Relaxed surfaces of ZrTe4 (P4/mcc)

Miller indices refer to the conventional cell with roughly a = 6.5 Å, c = 7.2 Å. A slab's termination, or an adsorbate's site, needn't be the most stable one. Unless it was free, the lattice is the bulk crystal's, which may come from another functional.

A (100) slab (32 Te and 8 Zr atoms), relaxed in RPBE with the first 16 atoms held:
40
Lattice="7.505 0 0 0 13.4982 0 0 0 26.1576" pbc="T T F"
Te 3.753 2.204 10.603
Te 0 4.545 10.603
Te 3.753 8.953 10.603
Te 0 11.294 10.603
Te 0 0.899 11.909
Te 3.753 5.85 11.909
Te 0 7.648 11.909
Te 3.753 12.599 11.909
Te 3.753 0.899 14.249
Te 0 5.85 14.249
Te 3.753 7.648 14.249
Te 0 12.599 14.249
Te 0 2.204 15.555
Te 3.753 4.545 15.555
Te 0 8.953 15.555
Te 3.753 11.294 15.555
Te 3.753 0.61 7.323
Te 0 6.139 7.323
Te 3.753 7.955 7.942
Te 0 12.293 7.942
Te 0 8.65 8.562
Te 3.753 11.597 8.562
Te 0 2.285 8.762
Te 3.753 4.465 8.762
Zr 1.9 0.11 9.752
Zr 5.605 0.11 9.752
Zr 1.853 6.64 9.752
Zr 5.652 6.64 9.752
Zr 1.853 6.859 16.406
Zr 5.652 6.859 16.406
Zr 1.9 13.389 16.406
Zr 5.605 13.389 16.406
Te 3.753 9.034 17.396
Te 0 11.214 17.396
Te 3.753 1.901 17.596
Te 0 4.848 17.596
Te 0 1.206 18.215
Te 3.753 5.543 18.215
Te 0 7.359 18.834
Te 3.753 12.889 18.834

A (100) slab with H added as an adsorbate (1 H, 32 Te and 8 Zr atoms), relaxed in RPBE with the first 20 atoms held:
41
Lattice="7.505 0 0 0 13.4982 0 0 0 26.1576" pbc="T T F"
Te 3.753 0.61 6.073
Te 0 6.139 6.073
Te 3.753 7.955 6.692
Te 0 12.293 6.692
Te 0 8.65 7.312
Te 3.753 11.597 7.312
Te 0 2.285 7.512
Te 3.753 4.465 7.512
Zr 1.9 0.11 8.502
Zr 5.605 0.11 8.502
Zr 1.853 6.64 8.502
Zr 5.652 6.64 8.502
Te 3.753 2.204 9.353
Te 0 4.545 9.353
Te 3.753 8.953 9.353
Te 0 11.294 9.353
Te 0 0.899 10.659
Te 3.753 5.85 10.659
Te 0 7.648 10.659
Te 3.753 12.599 10.659
Te 3.753 7.898 12.662
Te 0 12.371 12.704
Te 0 5.82 12.882
Te 3.753 0.868 12.973
Te 0 9.126 13.995
Te 3.753 11.149 14.076
Te 0 2.008 14.236
Te 3.753 4.688 14.367
Zr 1.855 6.935 14.953
Zr 5.65 6.935 14.953
Zr 1.836 13.307 15.069
Zr 5.669 13.307 15.069
Te 3.753 9.038 16.007
Te 0 11.129 16.019
Te 0 4.76 16.068
Te 3.753 1.798 16.307
Te 3.753 5.71 16.948
Te 0 7.372 17.251
Te 3.753 12.731 17.348
Te 0 0.697 17.374
H 0 12.889 18.476

A (100) slab with H added as an adsorbate (1 H, 32 Te and 8 Zr atoms), relaxed in RPBE with the first 20 atoms held:
41
Lattice="7.505 0 0 0 13.4982 0 0 0 26.1576" pbc="T T F"
Te 3.753 0.61 6.073
Te 0 6.139 6.073
Te 3.753 7.955 6.692
Te 0 12.293 6.692
Te 0 8.65 7.312
Te 3.753 11.597 7.312
Te 0 2.285 7.512
Te 3.753 4.465 7.512
Zr 1.9 0.11 8.502
Zr 5.605 0.11 8.502
Zr 1.853 6.64 8.502
Zr 5.652 6.64 8.502
Te 3.753 2.204 9.353
Te 0 4.545 9.353
Te 3.753 8.953 9.353
Te 0 11.294 9.353
Te 0 0.899 10.659
Te 3.753 5.85 10.659
Te 0 7.648 10.659
Te 3.753 12.599 10.659
Te 7.502 12.379 12.694
Te 3.752 7.815 12.751
Te 3.742 0.892 12.903
Te 7.502 5.866 12.939
Te 0.006 9.119 14.029
Te 3.744 11.15 14.086
Te 7.487 2.081 14.44
Te 3.738 4.621 14.55
Zr 1.843 6.978 15.038
Zr 5.657 6.98 15.036
Zr 1.85 13.271 14.981
Zr 5.611 13.281 14.995
Te 7.49 11.149 16.032
Te 3.749 9.088 16.05
Te 3.731 1.8 16.232
Te 7.501 4.998 16.341
H 2.398 12.27 16.918
Te 0.001 0.996 17.012
Te 3.752 5.813 17.056
Te 7.502 7.566 17.391
Te 3.999 12.742 17.544

A (100) slab with S added as an adsorbate (1 S, 32 Te and 8 Zr atoms), relaxed in RPBE with the first 20 atoms held:
41
Lattice="7.505 0 0 0 13.4982 0 0 0 26.1576" pbc="T T F"
Te 3.753 0.61 6.073
Te 0 6.139 6.073
Te 3.753 7.955 6.692
Te 0 12.293 6.692
Te 0 8.65 7.312
Te 3.753 11.597 7.312
Te 0 2.285 7.512
Te 3.753 4.465 7.512
Zr 1.9 0.11 8.502
Zr 5.605 0.11 8.502
Zr 1.853 6.64 8.502
Zr 5.652 6.64 8.502
Te 3.753 2.204 9.353
Te 0 4.545 9.353
Te 3.753 8.953 9.353
Te 0 11.294 9.353
Te 0 0.899 10.659
Te 3.753 5.85 10.659
Te 0 7.648 10.659
Te 3.753 12.599 10.659
Te 3.728 7.886 12.68
Te 7.501 12.371 12.722
Te 7.484 5.86 12.913
Te 3.692 0.834 12.959
Te 7.444 9.119 13.953
Te 3.764 11.171 14.209
Te 0.061 2.091 14.378
Te 3.692 4.716 14.452
Zr 1.824 7.009 14.994
Zr 5.61 6.98 14.983
Zr 5.67 13.337 14.989
Zr 1.84 13.167 15.138
Te 7.332 11.075 15.992
Te 3.737 9.038 16.071
Te 3.797 1.787 16.24
Te 7.477 5.004 16.278
Te 0.036 1.148 16.986
Te 3.717 5.777 17.01
Te 7.464 7.576 17.319
S 2.373 12.041 17.511
Te 4.541 13.071 17.821

A (100) slab with S added as an adsorbate (1 S, 32 Te and 8 Zr atoms), relaxed in RPBE with the first 20 atoms held:
41
Lattice="7.505 0 0 0 13.4982 0 0 0 26.1576" pbc="T T F"
Te 3.753 0.61 6.073
Te 0 6.139 6.073
Te 3.753 7.955 6.692
Te 0 12.293 6.692
Te 0 8.65 7.312
Te 3.753 11.597 7.312
Te 0 2.285 7.512
Te 3.753 4.465 7.512
Zr 1.9 0.11 8.502
Zr 5.605 0.11 8.502
Zr 1.853 6.64 8.502
Zr 5.652 6.64 8.502
Te 3.753 2.204 9.353
Te 0 4.545 9.353
Te 3.753 8.953 9.353
Te 0 11.294 9.353
Te 0 0.899 10.659
Te 3.753 5.85 10.659
Te 0 7.648 10.659
Te 3.753 12.599 10.659
Te 7.456 12.339 12.641
Te 3.751 7.856 12.715
Te 3.725 0.856 12.946
Te 7.497 5.847 12.922
Te 0.012 9.103 14.04
Te 3.727 11.172 14.331
Te 0.009 2.081 14.363
Te 3.735 4.637 14.524
Zr 1.696 13.271 14.903
Zr 1.85 6.926 15.027
Zr 5.637 6.93 15.021
Zr 5.629 13.287 15.048
Te 0.079 11.133 16.035
Te 7.496 4.886 16.246
Te 3.738 8.965 16.154
Te 3.675 1.452 16.468
Te 7.438 0.936 17.103
Te 3.749 5.705 17.066
Te 7.489 7.453 17.349
Te 4.524 12.521 17.761
S 6.318 13.064 19.221

A (100) slab with S added as an adsorbate (1 S, 32 Te and 8 Zr atoms), relaxed in RPBE with the first 20 atoms held:
41
Lattice="7.505 0 0 0 13.4982 0 0 0 26.1576" pbc="T T F"
Te 3.753 0.61 6.073
Te 0 6.139 6.073
Te 3.753 7.955 6.692
Te 0 12.293 6.692
Te 0 8.65 7.312
Te 3.753 11.597 7.312
Te 0 2.285 7.512
Te 3.753 4.465 7.512
Zr 1.9 0.11 8.502
Zr 5.605 0.11 8.502
Zr 1.853 6.64 8.502
Zr 5.652 6.64 8.502
Te 3.753 2.204 9.353
Te 0 4.545 9.353
Te 3.753 8.953 9.353
Te 0 11.294 9.353
Te 0 0.899 10.659
Te 3.753 5.85 10.659
Te 0 7.648 10.659
Te 3.753 12.599 10.659
Te 3.753 7.891 12.678
Te 0 12.366 12.688
Te 3.753 0.874 12.939
Te 0 5.901 12.95
Te 3.753 11.1 14.033
Te 0 9.09 14.163
Te 0 2.025 14.489
Te 3.753 4.69 14.466
Zr 1.926 7.001 15.009
Zr 5.579 7.001 15.009
Zr 1.897 13.255 15.022
Zr 5.608 13.255 15.022
Te 3.753 9.12 16.066
Te 0 11.196 16.081
Te 0 5.1 16.198
Te 3.753 1.759 16.296
Te 0 0.982 17.047
Te 3.753 5.753 17.033
Te 0 7.756 17.435
Te 3.753 12.702 17.363
S 0 7.48 19.711

A (100) slab (32 Te and 8 Zr atoms), relaxed in RPBE with the first 20 atoms held:
40
Lattice="7.505 0 0 0 13.4982 0 0 0 26.1576" pbc="T T F"
Te 3.753 0.61 6.073
Te 0 6.139 6.073
Te 3.753 7.955 6.692
Te 0 12.293 6.692
Te 0 8.65 7.312
Te 3.753 11.597 7.312
Te 0 2.285 7.512
Te 3.753 4.465 7.512
Zr 1.9 0.11 8.502
Zr 5.605 0.11 8.502
Zr 1.853 6.64 8.502
Zr 5.652 6.64 8.502
Te 3.753 2.204 9.353
Te 0 4.545 9.353
Te 3.753 8.953 9.353
Te 0 11.294 9.353
Te 0 0.899 10.659
Te 3.753 5.85 10.659
Te 0 7.648 10.659
Te 3.753 12.599 10.659
Te 3.742 7.896 12.668
Te 7.492 12.349 12.666
Te 3.738 0.88 12.93
Te 7.493 5.871 12.93
Te 7.489 9.154 14.013
Te 3.737 11.088 14.013
Te 7.487 2.018 14.47
Te 3.737 4.729 14.472
Zr 1.843 7.01 15.005
Zr 5.631 7.01 15.004
Zr 1.876 13.235 15.001
Zr 5.592 13.235 15.001
Te 3.737 9.101 16.034
Te 7.488 11.144 16.032
Te 3.733 1.745 16.286
Te 7.49 5.001 16.288
Te 7.486 0.951 17.024
Te 3.737 5.793 17.026
Te 7.489 7.566 17.342
Te 3.732 12.678 17.338
